Relaxed structures from a DFT study of CH2NCH adsorbed on Mo/Si-terminated tetragonal MoSi2(110)

They can include metastable forms and reference structures, such as a clean host or a free molecule. Learned potentials proposed many of the starting structures, and made any amorphous part.

A slab (C2H3Mo28NSi56), relaxed in rev-vdW-DF2 with the first 42 atoms held:
90
Lattice="12.0174 0 0 -6.0044 10.4182 0 0 0 22.5" pbc="T T F"
Si 10.746 0.245 6
Mo 8.155 0.744 6
Si 5.564 1.243 6
Si 3.021 1.733 6
Mo 0.43 2.232 6
Si 9.857 2.732 6
Si 7.314 3.222 6
Mo 4.723 3.721 6
Si 2.132 4.22 6
Si -0.411 4.71 6
Mo -3.002 5.209 6
Si 6.424 5.708 6
Si 3.881 6.198 6
Mo 1.29 6.697 6
Si -1.301 7.197 6
Si -3.844 7.686 6
Mo 5.583 8.186 6
Si 2.992 8.685 6
Si 0.449 9.175 6
Mo -2.142 9.674 6
Si -4.733 10.173 6
Mo 0 0 8.274
Si 9.426 0.499 8.274
Si 6.884 0.989 8.274
Mo 4.293 1.488 8.274
Si 1.702 1.988 8.274
Si -0.841 2.477 8.274
Mo 8.585 2.977 8.274
Si 5.994 3.476 8.274
Si 3.451 3.966 8.274
Mo 0.86 4.465 8.274
Si -1.731 4.964 8.274
Si 7.744 5.454 8.274
Mo 5.153 5.953 8.274
Si 2.562 6.452 8.274
Si 0.019 6.942 8.274
Mo -2.572 7.441 8.274
Si 6.854 7.941 8.274
Si 4.312 8.431 8.274
Mo 1.721 8.93 8.274
Si -0.871 9.429 8.274
Si -3.413 9.919 8.274
Mo 8.157 0.744 10.519
Mo 0.422 2.226 10.501
Si 7.337 3.226 10.537
Si 2.111 4.22 10.535
Mo -2.998 5.217 10.508
Mo 1.289 6.699 10.519
Mo 5.584 8.188 10.499
Mo -2.14 9.686 10.52
Si 10.743 0.235 10.565
Si 5.572 1.237 10.584
Si 3.011 1.735 10.579
Si 9.874 2.727 10.553
Mo 4.729 3.717 10.598
Si -0.426 4.715 10.556
Si 6.424 5.713 10.589
Si 3.884 6.202 10.596
Si -1.296 7.208 10.562
Si -3.85 7.691 10.557
Si 2.989 8.683 10.566
Si 0.443 9.178 10.582
Si -4.728 10.168 10.566
Mo 8.639 2.979 12.691
Mo 0.814 4.455 12.695
Mo -2.568 7.468 12.697
Mo 1.725 8.933 12.726
Mo 6.001 10.375 12.712
Si 9.415 0.511 12.824
Mo 4.249 1.517 12.797
Si 1.616 1.97 12.791
Si -0.809 2.439 12.838
Si 6.196 3.402 12.817
Si -1.757 4.993 12.834
Si 7.816 5.466 12.832
Mo 5.142 5.922 12.785
Si 0.029 6.937 12.822
Si 6.829 7.931 12.801
Si 4.329 8.377 12.79
Si -3.377 9.905 12.832
Si 6.932 0.97 12.854
Si 3.257 4.058 12.853
Si 2.505 6.466 12.865
Si -0.932 9.477 12.864
C 5.263 4.168 14.237
N 4.059 3.315 14.274
C 3.992 2.084 14.958
H 5.705 4.363 15.226
H 3.015 1.849 15.392
H 4.839 1.922 15.636

A slab (C2H3Mo28NSi56), relaxed in rev-vdW-DF2 with the first 42 atoms held:
90
Lattice="12.0174 0 0 -6.0044 10.4182 0 0 0 22.5" pbc="T T F"
Si 10.746 0.245 6
Mo 8.155 0.744 6
Si 5.564 1.243 6
Si 3.021 1.733 6
Mo 0.43 2.232 6
Si 9.857 2.732 6
Si 7.314 3.222 6
Mo 4.723 3.721 6
Si 2.132 4.22 6
Si -0.411 4.71 6
Mo -3.002 5.209 6
Si 6.424 5.708 6
Si 3.881 6.198 6
Mo 1.29 6.697 6
Si -1.301 7.197 6
Si -3.844 7.686 6
Mo 5.583 8.186 6
Si 2.992 8.685 6
Si 0.449 9.175 6
Mo -2.142 9.674 6
Si -4.733 10.173 6
Mo 0 0 8.274
Si 9.426 0.499 8.274
Si 6.884 0.989 8.274
Mo 4.293 1.488 8.274
Si 1.702 1.988 8.274
Si -0.841 2.477 8.274
Mo 8.585 2.977 8.274
Si 5.994 3.476 8.274
Si 3.451 3.966 8.274
Mo 0.86 4.465 8.274
Si -1.731 4.964 8.274
Si 7.744 5.454 8.274
Mo 5.153 5.953 8.274
Si 2.562 6.452 8.274
Si 0.019 6.942 8.274
Mo -2.572 7.441 8.274
Si 6.854 7.941 8.274
Si 4.312 8.431 8.274
Mo 1.721 8.93 8.274
Si -0.871 9.429 8.274
Si -3.413 9.919 8.274
Mo 0.439 2.234 10.504
Mo 4.714 3.726 10.495
Mo 9.013 5.2 10.543
Mo 1.283 6.687 10.504
Mo 5.578 8.188 10.511
Mo -2.144 9.677 10.512
Si 10.752 0.255 10.561
Mo 8.164 0.76 10.6
Si 5.569 1.249 10.565
Si 3.023 1.733 10.559
Si 9.867 2.726 10.582
Si 7.324 3.215 10.585
Si 2.133 4.221 10.553
Si -0.421 4.709 10.577
Si 6.424 5.713 10.56
Si 3.874 6.202 10.556
Si -1.302 7.196 10.567
Si -3.845 7.691 10.561
Si 2.988 8.671 10.571
Si 0.441 9.175 10.568
Si -4.723 10.173 10.552
Mo 0.028 0.019 12.688
Mo 4.308 1.51 12.704
Si 5.92 3.511 12.734
Mo 0.871 4.45 12.703
Mo 5.151 5.959 12.706
Mo -2.582 7.453 12.712
Mo 1.681 8.863 12.7
Si 1.711 1.99 12.817
Si -0.781 2.478 12.807
Si 3.456 3.974 12.808
Si 7.753 5.492 12.835
Si 2.528 6.44 12.803
Si 0.02 6.885 12.815
Si 6.846 7.968 12.8
Si -0.905 9.409 12.837
Si -3.386 9.935 12.82
Si 9.512 0.232 12.891
Mo 8.536 3.053 12.865
Si -1.757 5 12.895
Si 4.352 8.369 12.853
Si 6.771 0.889 13.012
C 9.136 1.405 14.274
N 7.768 1.724 14.391
C 7.613 3.025 14.942
H 9.771 1.636 15.137
H 6.579 3.318 15.158
H 8.322 3.25 15.745

A slab (C2H3Mo28NSi56), relaxed in rev-vdW-DF2 with the first 42 atoms held:
90
Lattice="12.0174 0 0 -6.0044 10.4182 0 0 0 22.5" pbc="T T F"
Si 10.746 0.245 6
Mo 8.155 0.744 6
Si 5.564 1.243 6
Si 3.021 1.733 6
Mo 0.43 2.232 6
Si 9.857 2.732 6
Si 7.314 3.222 6
Mo 4.723 3.721 6
Si 2.132 4.22 6
Si -0.411 4.71 6
Mo -3.002 5.209 6
Si 6.424 5.708 6
Si 3.881 6.198 6
Mo 1.29 6.697 6
Si -1.301 7.197 6
Si -3.844 7.686 6
Mo 5.583 8.186 6
Si 2.992 8.685 6
Si 0.449 9.175 6
Mo -2.142 9.674 6
Si -4.733 10.173 6
Mo 0 0 8.274
Si 9.426 0.499 8.274
Si 6.884 0.989 8.274
Mo 4.293 1.488 8.274
Si 1.702 1.988 8.274
Si -0.841 2.477 8.274
Mo 8.585 2.977 8.274
Si 5.994 3.476 8.274
Si 3.451 3.966 8.274
Mo 0.86 4.465 8.274
Si -1.731 4.964 8.274
Si 7.744 5.454 8.274
Mo 5.153 5.953 8.274
Si 2.562 6.452 8.274
Si 0.019 6.942 8.274
Mo -2.572 7.441 8.274
Si 6.854 7.941 8.274
Si 4.312 8.431 8.274
Mo 1.721 8.93 8.274
Si -0.871 9.429 8.274
Si -3.413 9.919 8.274
Mo 8.153 0.743 10.505
Mo 0.432 2.238 10.497
Mo 4.728 3.714 10.522
Mo 9.016 5.195 10.5
Mo 1.256 6.697 10.485
Mo -2.149 9.679 10.521
Si 10.742 0.245 10.564
Si 5.564 1.237 10.57
Si 3.016 1.737 10.566
Si 9.863 2.725 10.556
Si 7.317 3.213 10.564
Si 2.128 4.239 10.572
Si -0.412 4.71 10.558
Si 6.433 5.703 10.552
Si 3.849 6.205 10.624
Si -1.302 7.196 10.556
Si -3.849 7.674 10.579
Mo 5.586 8.169 10.597
Si 2.975 8.652 10.553
Si 0.438 9.175 10.551
Si -4.729 10.173 10.575
Mo 0.007 0.069 12.706
Mo 4.293 1.502 12.721
Mo 8.601 2.959 12.717
Mo 0.859 4.473 12.718
Mo 5.206 5.87 12.748
Mo -2.571 7.417 12.709
Mo 1.711 8.923 12.682
Si 9.406 0.522 12.82
Si 6.91 0.971 12.806
Si 1.689 2.015 12.794
Si -0.804 2.506 12.788
Si 5.999 3.449 12.813
Si 3.458 4.014 12.794
Si -1.743 4.958 12.786
Si 7.794 5.432 12.792
Si 0.045 6.942 12.831
Si 4.224 8.568 12.843
Si -0.892 9.424 12.814
Si -3.374 9.949 12.846
Si 6.98 8.08 13.033
Si 2.4 6.457 13.34
N 4.621 7.4 14.222
C 5.988 7.147 14.364
C 3.491 6.782 14.959
H 6.37 6.715 15.296
H 3.826 5.861 15.462
H 3.064 7.481 15.697
